Relaxed point defects in BaCsSiTe3 (C2/m)

Each is one defect in a periodic cell, named by the atoms that it adds and removes. Nearby atoms may have rearranged, and its site needn't be the most stable one. Unless it was free, the lattice is the bulk crystal's, which may come from another functional.

One Cs vacancy (Ba8Cs7Si8Te24, charge -1), relaxed in r2SCAN:
47
Lattice="-7.0778 -6.9988 9.5418 -7.0778 6.9988 9.5418 -9.4829 -6.9988 -9.5607" pbc="T T T"
Si -9.471 -7.014 -8.447
Te -13.636 -9.069 -2.007
Te -10.042 -6.949 -1.944
Te -13.67 -4.983 -1.924
Te -9.561 -2.011 -1.948
Si -12.426 -7.014 -1.142
Ba -4.104 -2.294 -0.083
Ba -8.276 -4.645 0.005
Ba -12.431 -2.35 0.01
Si -12.443 -7.031 1.219
Si -8.24 0.022 1.189
Te -15.302 -11.984 1.881
Te -2.371 0.053 1.919
Te -14.836 -7.025 2.037
Te -11.19 -4.978 2.03
Te -15.355 -2.077 1.962
Te -7.001 -2.032 1.996
Te -10.629 0.014 2.026
Te -11.272 -9.103 2.058
Cs -14.265 -9.739 4.746
Cs -18.032 -2.249 4.745
Cs -13.918 -4.466 4.752
Cs -5.576 -4.467 4.767
Cs -9.752 -2.559 4.755
Cs -9.743 2.615 4.755
Te -21.221 -7.03 7.464
Te -12.998 -7.016 7.472
Te -8.297 -4.978 7.488
Te -16.54 -4.893 7.54
Te -12.499 -2.029 7.52
Te -8.864 0.006 7.492
Te -12.472 2.074 7.493
Te -8.227 4.889 7.455
Si -11.254 0.022 8.327
Si -15.367 -6.983 8.366
Ba -19.47 -4.703 9.489
Ba -11.216 -4.644 9.503
Ba -7.066 -2.353 9.512
Ba -15.391 -2.296 9.602
Ba -7.101 2.29 9.562
Si -11.207 0.016 10.692
Te -9.932 -2.009 11.46
Te -10.024 2.1 11.515
Te -14.092 -4.929 11.565
Te -13.579 -0.011 11.579
Cs -12.316 -2.739 14.31
Si -14.131 -0.039 17.837

One Ba vacancy (Ba7Cs8Si8Te24, charge -2), relaxed in r2SCAN:
47
Lattice="-7.0778 -6.9988 9.5418 -7.0778 6.9988 9.5418 -9.4829 -6.9988 -9.5607" pbc="T T T"
Cs -10.958 -4.404 -4.883
Te -13.591 -8.951 -2.091
Te -9.949 -6.931 -2.047
Te -13.566 -4.882 -1.991
Te -9.525 -1.997 -2.02
Si -12.352 -6.973 -1.214
Ba -4.111 -2.278 -0.075
Ba -8.278 -4.601 -0.019
Ba -12.448 -2.281 0.038
Si -12.359 -6.969 1.175
Si -16.534 -0.128 1.163
Si -8.259 0.057 1.167
Te -15.437 -2.311 1.876
Te -11.122 -9.031 1.999
Te -11.122 -4.904 2.001
Te -7.035 -2.002 1.986
Te -2.387 -0.038 1.998
Te -10.653 0.096 1.989
Te -15.269 -12.196 2.103
Te -14.673 -7.049 2.085
Cs -13.911 -9.576 4.725
Cs -17.976 -2.518 4.744
Cs -13.875 -4.415 4.751
Cs -5.599 -4.403 4.849
Cs -9.724 -2.574 4.785
Cs -9.755 2.58 4.756
Te -8.371 -5.203 7.393
Te -8.961 -0.06 7.429
Te -21.254 -7.038 7.506
Te -12.984 -6.899 7.517
Te -16.664 -4.914 7.543
Te -12.51 -2.033 7.51
Te -12.514 2.096 7.508
Te -8.198 4.682 7.635
Si -15.376 -6.939 8.342
Si -11.277 0.032 8.335
Ba -19.705 -4.53 9.527
Ba -11.006 -4.531 9.523
Ba -15.358 -2.319 9.527
Ba -7.074 1.893 9.537
Si -11.286 0.026 10.724
Te -14.048 -4.916 11.506
Te -10.07 2.118 11.498
Te -10.046 -1.953 11.599
Te -13.689 0.067 11.559
Cs -12.741 -2.518 14.306
Si -14.184 -0.13 17.885

One Ba vacancy (Ba7Cs8Si8Te24, charge -1, atomic moments summing to 0.5 μB), relaxed in r2SCAN:
47
Lattice="-7.0778 -6.9988 9.5418 -7.0778 6.9988 9.5418 -9.4829 -6.9988 -9.5607" pbc="T T T"
Cs -10.969 -4.39 -4.849
Te -13.602 -8.95 -2.07
Te -9.962 -6.931 -2.049
Te -13.581 -4.887 -1.985
Te -9.521 -2 -2.022
Si -12.355 -6.965 -1.207
Ba -4.136 -2.285 -0.063
Ba -8.278 -4.602 -0.018
Ba -12.424 -2.286 0.026
Si -12.35 -6.976 1.174
Si -16.571 -0.139 1.155
Si -8.255 0.06 1.166
Te -15.431 -2.273 1.888
Te -11.129 -9.038 2.002
Te -11.13 -4.91 2.002
Te -7.041 -2.003 1.986
Te -2.398 -0.031 2.003
Te -10.65 0.094 1.987
Te -15.279 -12.207 2.081
Te -14.677 -7.071 2.068
Cs -17.991 -2.523 4.75
Cs -9.742 -2.55 4.747
Cs -9.742 2.566 4.742
Cs -13.895 -9.547 4.76
Cs -13.888 -4.429 4.767
Cs -5.589 -4.39 4.814
Te -8.361 -5.216 7.422
Te -8.955 -0.076 7.444
Te -21.239 -7.027 7.502
Te -12.986 -6.902 7.522
Te -16.651 -4.907 7.538
Te -12.511 -2.038 7.509
Te -12.501 2.086 7.504
Te -8.207 4.717 7.623
Si -15.38 -6.939 8.342
Si -11.283 0.02 8.337
Ba -19.654 -4.535 9.509
Ba -11.057 -4.533 9.54
Ba -15.358 -2.31 9.528
Ba -7.076 1.886 9.536
Si -11.284 0.033 10.718
Te -14.06 -4.908 11.512
Te -10.057 2.112 11.492
Te -10.03 -1.949 11.578
Te -13.678 0.073 11.56
Cs -12.727 -2.524 14.299
Si -14.145 -0.144 17.89

One Si vacancy (Ba8Cs8Si7Te24, charge +2), loosely relaxed in r2SCAN:
47
Lattice="-7.0778 -6.9988 9.5418 -7.0778 6.9988 9.5418 -9.4829 -6.9988 -9.5607" pbc="T T T"
Te -9.369 -6.775 -8.298
Cs -10.995 -4.334 -4.654
Te -13.676 -9.029 -1.996
Te -10.047 -6.99 -2.036
Te -13.661 -4.926 -2.009
Te -9.472 -1.971 -2.014
Si -12.426 -6.975 -1.191
Ba -8.242 -4.65 -0.035
Ba -12.307 -2.387 0.007
Ba -4.201 -2.357 0.057
Si -12.413 -6.974 1.171
Si -8.261 0.05 1.193
Te -11.283 -9.1 1.95
Te -14.798 -6.874 2.024
Te -11.099 -4.99 2.012
Te -7.076 -2.018 2.02
Te -10.678 0.056 1.966
Te -15.259 -2.129 2.069
Te -2.479 0.044 2.177
Cs -9.769 -2.488 4.746
Cs -9.775 2.572 4.709
Cs -13.799 -9.341 4.846
Cs -13.704 -4.434 4.836
Cs -5.587 -4.375 4.766
Cs -18.006 -2.607 4.822
Te -16.406 -4.852 7.505
Te -8.828 0.044 7.471
Te -12.42 2.095 7.524
Te -8.404 5.004 7.499
Te -21.266 -7.03 7.578
Te -12.895 -6.967 7.592
Te -12.438 -1.995 7.562
Te -8.243 -4.838 7.679
Si -15.294 -6.95 8.376
Si -11.204 0.048 8.367
Ba -19.282 -4.646 9.329
Ba -7.088 -2.085 9.526
Ba -7.091 2.357 9.466
Ba -11.268 -4.579 9.568
Ba -15.321 -2.219 9.609
Si -11.147 0.049 10.735
Te -14.122 -4.907 11.576
Te -9.945 -2.029 11.569
Te -13.524 0.083 11.58
Te -9.896 2.077 11.565
Cs -12.698 -2.533 14.289
Si -14.205 -0.002 17.72

One Si vacancy (Ba8Cs8Si7Te24, charge -2), relaxed in r2SCAN:
47
Lattice="-7.0778 -6.9988 9.5418 -7.0778 6.9988 9.5418 -9.4829 -6.9988 -9.5607" pbc="T T T"
Cs -10.958 -4.662 -5.075
Te -13.57 -9.042 -2.099
Te -9.99 -6.985 -2.1
Te -13.587 -4.928 -2.022
Te -9.622 -2.049 -2.027
Si -12.372 -6.994 -1.235
Ba -8.294 -4.627 -0.063
Ba -4.129 -2.378 -0.057
Ba -16.49 -4.503 0.108
Ba -12.542 -2.292 0.178
Si -12.346 -7.034 1.141
Si -8.278 0.009 1.183
Te -15.51 -12.022 1.501
Te -2.14 -0.017 1.459
Te -14.728 -7.078 1.946
Te -11.138 -9.093 1.99
Te -11.06 -5.031 1.982
Te -7.052 -2.053 2.014
Te -10.634 0.066 2.087
Te -15.115 -2.371 2.222
Cs -17.957 -2.402 4.529
Cs -14.023 -9.713 4.601
Cs -13.776 -4.631 4.769
Cs -9.782 -2.528 4.781
Cs -5.583 -4.563 4.896
Cs -9.635 2.746 4.882
Te -13.04 -7.117 7.492
Te -16.578 -4.945 7.5
Te -8.37 -4.841 7.549
Te -12.48 -2.046 7.501
Te -8.867 0.1 7.519
Te -12.5 2.029 7.456
Te -8.267 5.104 7.732
Te -21.504 -6.986 7.862
Si -15.418 -7.031 8.343
Si -11.252 0.005 8.325
Si -7.322 -6.63 9.101
Ba -19.524 -4.687 9.523
Ba -11.247 -4.719 9.47
Ba -15.361 -2.329 9.497
Ba -7.072 -2.258 9.456
Si -11.247 0.001 10.701
Te -14.117 -4.928 11.538
Te -10.041 -2.069 11.503
Te -13.635 0.016 11.542
Te -10.025 2.027 11.57
Cs -12.667 -2.388 14.488

One Si vacancy (Ba8Cs8Si7Te24, charge -4), loosely relaxed in r2SCAN:
47
Lattice="-7.0778 -6.9988 9.5418 -7.0778 6.9988 9.5418 -9.4829 -6.9988 -9.5607" pbc="T T T"
Cs -10.898 -4.643 -5.042
Te -13.583 -9.052 -2.057
Te -9.985 -7.001 -2.063
Te -13.577 -4.935 -2.055
Te -9.545 -2.057 -2.036
Si -12.382 -6.996 -1.235
Ba -8.282 -4.637 -0.053
Ba -16.526 -9.441 -0.002
Ba -16.522 -4.551 0.001
Ba -4.053 -2.246 -0.005
Ba -12.544 -2.274 0.059
Si -12.354 -6.999 1.135
Si -8.297 0.002 1.177
Te -14.738 -6.992 1.913
Te -15.196 -11.688 2.017
Te -11.094 -9.028 1.966
Te -11.095 -4.968 1.964
Te -15.191 -2.31 2.027
Te -7.117 -2.088 1.98
Te -10.663 0.003 2.058
Te -2.86 0.006 2.067
Cs -17.98 -2.353 4.502
Cs -13.868 -9.503 4.698
Cs -13.864 -4.5 4.699
Cs -9.766 -2.593 4.817
Cs -9.761 2.606 4.819
Cs -5.586 -4.517 4.876
Te -21.208 -6.995 7.542
Te -13.024 -7 7.506
Te -16.611 -4.937 7.507
Te -8.347 -4.888 7.482
Te -12.484 -2.049 7.515
Te -8.863 0.001 7.539
Te -12.485 2.054 7.518
Te -8.344 4.894 7.487
Si -15.407 -6.999 8.341
Si -11.251 0.002 8.334
Ba -11.134 -4.751 9.533
Ba -15.356 -2.356 9.489
Ba -19.619 -4.718 9.595
Si -11.232 0.002 10.704
Te -14.19 -4.908 11.522
Te -10.024 -2.049 11.525
Te -13.63 0.001 11.533
Te -10.024 2.051 11.531
Cs -12.665 -2.477 14.42
Si -14.185 0.006 18.396

One Si vacancy (Ba8Cs8Si7Te24, charge +1, atomic moments summing to 0.5 μB), loosely relaxed in r2SCAN:
47
Lattice="-7.0778 -6.9988 9.5418 -7.0778 6.9988 9.5418 -9.4829 -6.9988 -9.5607" pbc="T T T"
Te -9.472 -6.72 -8.117
Cs -11.013 -4.323 -4.687
Te -10.04 -6.983 -2.052
Te -13.639 -9.074 -2.043
Te -13.683 -4.973 -2.014
Te -9.45 -1.983 -2.04
Si -12.424 -7.01 -1.214
Ba -8.231 -4.651 -0.047
Ba -12.301 -2.401 -0.021
Ba -16.502 -4.632 0.071
Ba -4.163 -2.26 0.124
Si -12.397 -7.046 1.151
Si -8.261 0.055 1.177
Te -11.229 -9.151 1.933
Te -14.78 -7.066 2.008
Te -11.097 -5.047 1.976
Te -7.109 -2.027 2.02
Te -10.665 0.053 1.966
Te -14.979 -2.218 2.093
Te -2.739 0.273 2.171
Cs -17.928 -2.462 4.672
Cs -9.805 -2.481 4.737
Cs -13.749 -9.41 4.849
Cs -13.729 -4.519 4.773
Cs -5.596 -4.404 4.775
Cs -9.715 2.582 4.753
Te -16.432 -4.86 7.475
Te -12.486 -1.894 7.49
Te -8.804 0.076 7.516
Te -21.312 -6.996 7.628
Te -12.896 -6.96 7.586
Te -8.318 -4.892 7.572
Te -12.375 2.174 7.561
Te -8.346 4.978 7.643
Si -15.297 -6.947 8.354
Si -11.195 0.09 8.363
Ba -19.301 -4.686 9.329
Ba -11.297 -4.5 9.486
Ba -7.103 -2.213 9.458
Ba -15.329 -2.232 9.566
Si -11.159 0.069 10.732
Te -14.122 -4.893 11.545
Te -9.956 -2.007 11.541
Te -13.543 0.067 11.567
Te -9.938 2.103 11.593
Cs -12.714 -2.511 14.325
Si -14.228 0.042 17.916

One Si vacancy (Ba8Cs8Si7Te24, charge -1, atomic moments summing to 0.5 μB), loosely relaxed in r2SCAN:
47
Lattice="-7.0778 -6.9988 9.5418 -7.0778 6.9988 9.5418 -9.4829 -6.9988 -9.5607" pbc="T T T"
Cs -10.961 -4.667 -5.061
Te -13.612 -9.022 -2.075
Te -10.003 -6.983 -2.071
Te -9.565 -2.045 -2.06
Te -13.595 -4.908 -2.017
Si -12.39 -6.981 -1.227
Ba -4.139 -2.4 -0.062
Ba -8.281 -4.641 -0.044
Ba -16.556 -4.522 -0.015
Ba -12.433 -2.279 0.052
Si -12.373 -6.996 1.147
Si -8.277 0.014 1.186
Te -15.467 -12.125 1.513
Te -2.072 -0.12 1.481
Te -11.186 -9.065 1.982
Te -14.76 -6.941 1.969
Te -11.128 -4.963 1.984
Te -7.056 -2.053 2.002
Te -10.644 0.07 2.067
Te -15.117 -2.225 2.249
Cs -14.026 -9.697 4.603
Cs -18.051 -2.466 4.633
Cs -13.765 -4.589 4.821
Cs -9.747 -2.503 4.79
Cs -5.597 -4.579 4.884
Cs -9.651 2.748 4.867
Te -13.022 -7.134 7.509
Te -16.575 -4.934 7.495
Te -12.45 -2.066 7.522
Te -8.868 0.066 7.507
Te -12.509 2.012 7.455
Te -8.367 -4.837 7.561
Te -8.289 5.096 7.68
Te -21.506 -7.041 7.851
Si -15.401 -7.013 8.346
Si -11.251 0.004 8.338
Si -7.328 -6.657 9.057
Ba -11.217 -4.751 9.513
Ba -19.517 -4.681 9.493
Ba -15.352 -2.327 9.516
Ba -7.063 -2.281 9.513
Si -11.233 -0.009 10.711
Te -14.115 -4.928 11.537
Te -10.026 -2.08 11.508
Te -13.623 0.014 11.542
Te -9.999 2.024 11.558
Cs -12.687 -2.408 14.449

One Si vacancy (Ba8Cs8Si7Te24, charge -3, atomic moments summing to 0.5 μB), loosely relaxed in r2SCAN:
47
Lattice="-7.0778 -6.9988 9.5418 -7.0778 6.9988 9.5418 -9.4829 -6.9988 -9.5607" pbc="T T T"
Cs -10.909 -4.658 -5.06
Te -13.572 -9.058 -2.06
Te -9.987 -7 -2.095
Te -13.568 -4.929 -2.061
Te -9.573 -2.051 -2.003
Si -12.372 -6.995 -1.236
Ba -8.29 -4.641 -0.058
Ba -16.508 -9.436 0.026
Ba -16.504 -4.548 0.033
Ba -4.128 -2.315 -0.035
Ba -12.559 -2.281 0.12
Si -12.344 -6.997 1.136
Si -8.283 0.004 1.199
Te -2.146 0.003 1.433
Te -14.73 -6.996 1.903
Te -11.083 -9.023 1.97
Te -11.074 -4.976 1.971
Te -7.06 -2.066 2.017
Te -15.164 -11.601 2.111
Te -15.156 -2.393 2.126
Te -10.646 0.002 2.08
Cs -17.984 -2.342 4.486
Cs -13.835 -9.431 4.748
Cs -13.826 -4.573 4.753
Cs -9.785 -2.559 4.783
Cs -9.78 2.573 4.78
Cs -5.56 -4.573 4.912
Te -8.431 -4.9 7.444
Te -8.431 4.906 7.446
Te -16.638 -4.941 7.537
Te -12.484 -2.038 7.507
Te -8.855 -0.001 7.548
Te -12.486 2.043 7.502
Te -13.037 -7.001 7.56
Te -21.457 -6.998 7.75
Si -11.246 0.004 8.336
Si -15.431 -6.999 8.367
Si -7.494 -6.995 8.741
Ba -11.205 -4.684 9.503
Ba -15.365 -2.352 9.489
Ba -19.638 -4.714 9.657
Si -11.248 0.001 10.707
Te -10.022 -2.044 11.534
Te -13.637 0.007 11.544
Te -10.022 2.044 11.539
Te -14.134 -4.927 11.559
Cs -12.644 -2.425 14.454

One Te vacancy (Ba8Cs8Si8Te23, charge +2), relaxed in r2SCAN:
47
Lattice="-7.0778 -6.9988 9.5418 -7.0778 6.9988 9.5418 -9.4829 -6.9988 -9.5607" pbc="T T T"
Cs -11.021 -4.411 -4.679
Te -13.69 -9.08 -2.02
Te -10.078 -7.024 -2.037
Te -13.718 -4.981 -2.004
Te -9.485 -2.024 -2.027
Si -12.459 -7.026 -1.196
Ba -12.371 -2.375 -0.055
Ba -8.309 -4.698 -0.009
Ba -16.49 -4.747 0.126
Ba -4.28 -2.381 0.126
Si -17.022 -0.768 0.693
Si -12.425 -7.05 1.167
Si -8.3 0.024 1.174
Te -10.717 0.023 1.945
Te -11.2 -9.112 1.961
Te -11.211 -4.99 1.977
Te -7.161 -2.055 2.024
Te -15.303 -1.981 1.974
Te -2.408 -0.022 2.028
Te -14.798 -7.122 2.052
Cs -5.609 -4.353 4.713
Cs -9.809 -2.459 4.734
Cs -9.801 2.526 4.733
Cs -13.786 -4.515 4.762
Cs -18.009 -2.592 4.791
Cs -13.771 -9.463 4.866
Te -21.189 -6.932 7.464
Te -16.431 -4.897 7.479
Te -8.32 -4.83 7.509
Te -12.408 -2.029 7.542
Te -8.833 0.125 7.506
Te -12.911 -7.012 7.585
Te -12.465 2.066 7.553
Te -8.27 5.024 7.901
Si -6.961 -6.737 8.274
Si -15.317 -6.993 8.355
Si -11.216 0.034 8.375
Ba -19.265 -4.636 9.341
Ba -7.151 -2.152 9.426
Ba -15.299 -2.259 9.55
Ba -11.267 -4.64 9.559
Si -11.176 0.012 10.743
Te -14.153 -4.935 11.555
Te -9.956 -2.064 11.562
Te -13.557 0.036 11.579
Te -9.936 2.046 11.584
Cs -12.724 -2.55 14.3

One Te vacancy (Ba8Cs8Si8Te23, charge +1, atomic moments summing to 0.4 μB), relaxed in r2SCAN:
47
Lattice="-7.0778 -6.9988 9.5418 -7.0778 6.9988 9.5418 -9.4829 -6.9988 -9.5607" pbc="T T T"
Cs -11.045 -4.361 -4.657
Te -13.648 -9.094 -2.016
Te -10.068 -6.979 -2.024
Te -13.74 -4.985 -2.002
Te -9.481 -2.006 -2.014
Si -12.456 -7.009 -1.198
Ba -8.255 -4.648 0.001
Ba -16.581 -4.495 0.032
Ba -12.38 -2.412 -0.003
Ba -4.087 -2.307 0.053
Si -17.125 -0.992 0.867
Si -12.446 -7.036 1.162
Si -8.252 0.014 1.183
Te -11.288 -9.158 1.909
Te -14.832 -7.002 2.005
Te -11.15 -5.035 2.003
Te -7.039 -2.035 2.009
Te -10.667 -0.016 1.962
Te -15.169 -1.882 2.14
Te -2.424 0.094 2.152
Cs -9.805 2.53 4.686
Cs -13.787 -4.467 4.753
Cs -5.618 -4.466 4.792
Cs -17.997 -2.548 4.779
Cs -9.725 -2.516 4.773
Cs -13.777 -9.396 4.851
Te -8.427 4.951 7.257
Te -16.435 -4.888 7.487
Te -12.415 -2.007 7.548
Te -8.831 0.144 7.502
Te -21.312 -7.067 7.604
Te -12.905 -6.982 7.568
Te -12.445 2.105 7.556
Te -8.269 -4.918 7.68
Si -15.299 -6.978 8.362
Si -11.214 0.057 8.366
Ba -19.315 -4.741 9.321
Ba -7.13 -2.112 9.418
Ba -11.237 -4.63 9.573
Ba -15.33 -2.247 9.556
Si -11.172 0.033 10.734
Te -14.148 -4.911 11.541
Te -9.941 -2.033 11.545
Te -13.557 0.034 11.567
Te -9.953 2.066 11.597
Cs -12.678 -2.549 14.28
Si -14.256 -0.098 17.843

One interstitial Cs atom (Ba8Cs9Si8Te24, charge +1), loosely relaxed in r2SCAN:
49
Lattice="-7.0778 -6.9988 9.5418 -7.0778 6.9988 9.5418 -9.4829 -6.9988 -9.5607" pbc="T T T"
Si -9.449 -7.052 -8.436
Cs -10.926 -4.524 -4.825
Te -9.461 -2.118 -2.053
Te -13.608 -9.11 -2.017
Te -10.007 -7.034 -2.039
Te -13.632 -5.021 -2.02
Si -12.389 -7.057 -1.213
Ba -12.394 -2.366 -0.098
Ba -16.521 -9.358 -0.031
Ba -16.525 -4.749 -0.012
Ba -8.239 -4.713 -0.033
Ba -4.111 -2.392 -0.038
Si -8.205 -0.054 1.105
Si -12.401 -7.053 1.153
Te -15.304 -12.002 1.917
Te -11.2 -9.159 1.928
Te -11.201 -4.951 1.944
Te -15.291 -2.094 1.916
Te -10.607 -0.075 1.893
Te -14.769 -7.058 2.01
Te -6.995 -2.097 1.967
Te -2.347 -0.06 1.953
Cs -13.956 -9.701 4.716
Cs -9.684 -7.06 4.718
Cs -13.956 -4.405 4.717
Cs -5.468 -4.406 4.745
Cs -17.983 -2.563 4.721
Cs -9.707 -2.439 4.734
Cs -9.737 2.31 4.729
Te -21.231 -7.052 7.429
Te -12.915 -7.052 7.419
Te -16.551 -5.001 7.483
Te -8.241 -4.955 7.513
Te -12.42 -2.113 7.508
Te -12.436 1.994 7.513
Te -8.236 4.838 7.51
Te -8.828 -0.05 7.558
Si -15.315 -7.054 8.276
Si -11.227 -0.056 8.359
Ba -19.471 -4.763 9.466
Ba -11.194 -4.723 9.517
Ba -15.324 -2.38 9.478
Si -11.194 -0.059 10.729
Te -14.101 -4.987 11.493
Te -9.954 -2.111 11.514
Te -9.96 1.997 11.516
Te -13.596 -0.057 11.585
Cs -12.56 -2.713 14.282
Si -14.117 -0.058 17.842

One interstitial Ba atom (Ba9Cs8Si8Te24, charge +2), relaxed in r2SCAN:
49
Lattice="-7.0778 -6.9988 9.5418 -7.0778 6.9988 9.5418 -9.4829 -6.9988 -9.5607" pbc="T T T"
Si -9.532 -7.049 -8.519
Cs -10.917 -4.589 -4.82
Te -9.948 -7.025 -1.971
Te -9.495 -2.125 -2.016
Te -13.512 -9.11 -1.915
Te -13.565 -5.027 -1.927
Si -12.31 -7.05 -1.121
Ba -4.156 -2.408 -0.112
Ba -8.241 -4.677 0.012
Ba -12.389 -2.356 -0.03
Si -8.174 -0.058 1.115
Si -12.384 -7.05 1.252
Te -15.422 -11.979 1.829
Te -15.353 -2.071 1.847
Te -10.58 -0.079 1.907
Te -2.415 -0.087 1.887
Te -14.779 -7.054 2.006
Te -6.959 -2.091 1.994
Te -11.118 -9.088 2.152
Te -11.134 -5.01 2.173
Ba -9.31 -7.054 4.469
Cs -14.053 -9.706 4.72
Cs -14.054 -4.41 4.735
Cs -17.951 -2.513 4.739
Cs -9.77 2.229 4.739
Cs -5.315 -4.295 4.778
Cs -9.729 -2.33 4.761
Te -8.303 -5.018 7.277
Te -8.301 4.908 7.272
Te -21.223 -7.056 7.417
Te -12.938 -7.054 7.377
Te -16.605 -5.019 7.526
Te -12.471 -2.118 7.505
Te -12.524 1.97 7.498
Te -8.91 -0.019 7.598
Si -15.328 -7.062 8.285
Si -11.319 -0.056 8.376
Ba -7.058 -2.328 9.449
Ba -11.222 -4.73 9.464
Ba -15.324 -2.428 9.5
Ba -7.062 2.263 9.504
Ba -19.483 -4.781 9.557
Si -11.202 -0.059 10.751
Te -14.076 -4.994 11.518
Te -9.957 -2.119 11.478
Te -9.982 2.012 11.488
Te -13.638 -0.07 11.68
Cs -12.403 -2.819 14.304
Si -14.127 -0.055 17.746

One interstitial Ba atom (Ba9Cs8Si8Te24, charge +1, atomic moments summing to 0.4 μB), loosely relaxed in r2SCAN:
49
Lattice="-7.0778 -6.9988 9.5418 -7.0778 6.9988 9.5418 -9.4829 -6.9988 -9.5607" pbc="T T T"
Si -9.498 -7.054 -8.483
Cs -10.912 -4.571 -4.808
Te -13.557 -9.12 -2.005
Te -9.994 -7.036 -1.985
Te -13.592 -5.01 -2.009
Te -9.481 -2.124 -2.015
Si -12.379 -7.055 -1.131
Ba -4.133 -2.401 -0.118
Ba -8.27 -4.697 0.042
Ba -12.369 -2.414 0.011
Si -8.152 -0.053 1.105
Si -12.436 -7.05 1.264
Te -15.378 -11.986 1.873
Te -14.907 -7.057 1.943
Te -15.346 -2.1 1.881
Te -10.562 -0.065 1.882
Te -2.394 -0.07 1.905
Te -6.933 -2.085 1.972
Te -11.07 -9.124 2.2
Te -11.068 -4.976 2.211
Ba -9.381 -7.052 4.472
Cs -14.027 -9.658 4.692
Cs -14.028 -4.45 4.698
Cs -17.964 -2.537 4.739
Cs -9.723 -2.315 4.745
Cs -9.749 2.213 4.734
Cs -5.367 -4.356 4.762
Te -8.298 -5.033 7.284
Te -8.294 4.918 7.275
Te -12.923 -7.053 7.368
Te -21.19 -7.058 7.46
Te -16.58 -5.005 7.521
Te -12.491 -2.115 7.516
Te -12.525 1.978 7.511
Te -8.907 -0.031 7.601
Si -15.317 -7.056 8.278
Si -11.318 -0.057 8.375
Ba -11.206 -4.726 9.449
Ba -15.354 -2.404 9.545
Ba -7.052 -2.346 9.456
Ba -7.055 2.256 9.49
Ba -19.456 -4.714 9.576
Si -11.205 -0.058 10.747
Te -14.036 -5.002 11.504
Te -9.974 -2.128 11.484
Te -9.991 2.02 11.488
Te -13.625 -0.065 11.671
Cs -12.445 -2.758 14.299
Si -14.105 -0.058 17.781

One interstitial Si atom (Ba8Cs8Si9Te24, charge +2), relaxed in r2SCAN:
49
Lattice="-7.0778 -6.9988 9.5418 -7.0778 6.9988 9.5418 -9.4829 -6.9988 -9.5607" pbc="T T T"
Si -9.358 -7.002 -8.382
Cs -10.921 -4.391 -4.818
Te -13.752 -9.091 -2.091
Te -13.743 -4.896 -2.086
Te -9.49 -2.053 -2.018
Te -10.266 -7.005 -1.454
Si -12.814 -6.997 -1.169
Ba -7.979 -4.545 -0.094
Ba -12.396 -2.255 -0.1
Ba -4.039 -2.274 0.018
Si -13.01 -6.999 1.188
Si -8.241 -0.001 1.158
Si -9.844 -7 1.257
Te -15.221 -11.939 1.994
Te -11.469 -8.929 1.953
Te -11.468 -5.074 1.96
Te -15.225 -2.066 1.996
Te -6.994 -2.034 2
Te -10.629 0.007 1.983
Te -2.247 0.002 2.05
Te -15.225 -6.997 2.232
Cs -5.622 -4.518 4.692
Cs -18.002 -2.608 4.724
Cs -9.62 -2.491 4.767
Cs -9.616 2.495 4.766
Cs -13.908 -9.612 4.868
Cs -13.903 -4.394 4.871
Te -21.217 -7.004 7.436
Te -12.943 -7.002 7.505
Te -16.569 -4.954 7.512
Te -8.268 -4.974 7.497
Te -12.263 -2.063 7.503
Te -8.689 -0.003 7.497
Te -12.268 2.066 7.506
Te -8.276 4.976 7.497
Si -15.321 -7.001 8.338
Si -11.059 0.002 8.349
Ba -19.479 -4.739 9.429
Ba -15.06 -2.459 9.445
Ba -7.13 -2.406 9.532
Ba -7.129 2.406 9.528
Ba -11.115 -4.731 9.55
Si -11.072 -0.005 10.714
Te -13.497 0.001 11.416
Te -14.062 -4.974 11.542
Te -9.934 -2.081 11.564
Te -9.929 2.068 11.564
Cs -12.707 -2.491 14.236
Si -14.108 -0.002 17.889

One interstitial Si atom (Ba8Cs8Si9Te24, charge +4), relaxed in r2SCAN:
49
Lattice="-7.0778 -6.9988 9.5418 -7.0778 6.9988 9.5418 -9.4829 -6.9988 -9.5607" pbc="T T T"
Si -9.348 -7.008 -8.375
Cs -10.947 -4.408 -4.85
Te -9.627 -1.967 -2.119
Te -13.657 -9.091 -2.007
Te -13.636 -4.89 -2.006
Te -10.138 -7.007 -1.236
Si -12.745 -6.995 -1.084
Ba -8.011 -4.287 -0.262
Ba -4.012 -2.22 -0.058
Ba -16.522 -4.496 0.027
Ba -12.387 -2.209 -0.014
Ba -16.524 -9.529 0.057
Si -8.205 -0.011 1.154
Si -12.945 -6.993 1.266
Si -9.869 -6.977 1.355
Te -6.932 -2.032 1.994
Te -2.254 0.013 2.01
Te -15.187 -11.989 2.067
Te -11.348 -8.904 2.088
Te -11.367 -5.062 2.072
Te -15.21 -2.043 2.062
Te -10.558 0.017 2.058
Te -15.193 -7 2.21
Cs -5.608 -4.521 4.711
Cs -18.008 -2.569 4.712
Cs -14.018 -9.573 4.809
Cs -14.011 -4.46 4.825
Cs -9.511 -2.477 4.8
Cs -9.452 2.44 4.813
Te -12.389 -2.111 7.34
Te -12.339 2.128 7.34
Te -21.164 -6.998 7.452
Te -13.007 -7.035 7.456
Te -16.657 -4.988 7.466
Te -8.197 -4.971 7.483
Te -8.224 4.975 7.497
Te -8.817 -0.029 7.878
Si -11.441 -0.002 8.199
Si -15.374 -7.002 8.323
Ba -11.09 -4.807 9.419
Ba -15.068 -2.702 9.383
Ba -19.456 -4.767 9.513
Si -10.272 -0.012 10.181
Te -10.032 -2.105 11.446
Te -9.99 2.061 11.47
Te -13.948 -5.032 11.55
Te -14.611 0.047 11.579
Cs -12.712 -2.436 14.246
Si -14.05 -0.004 17.895
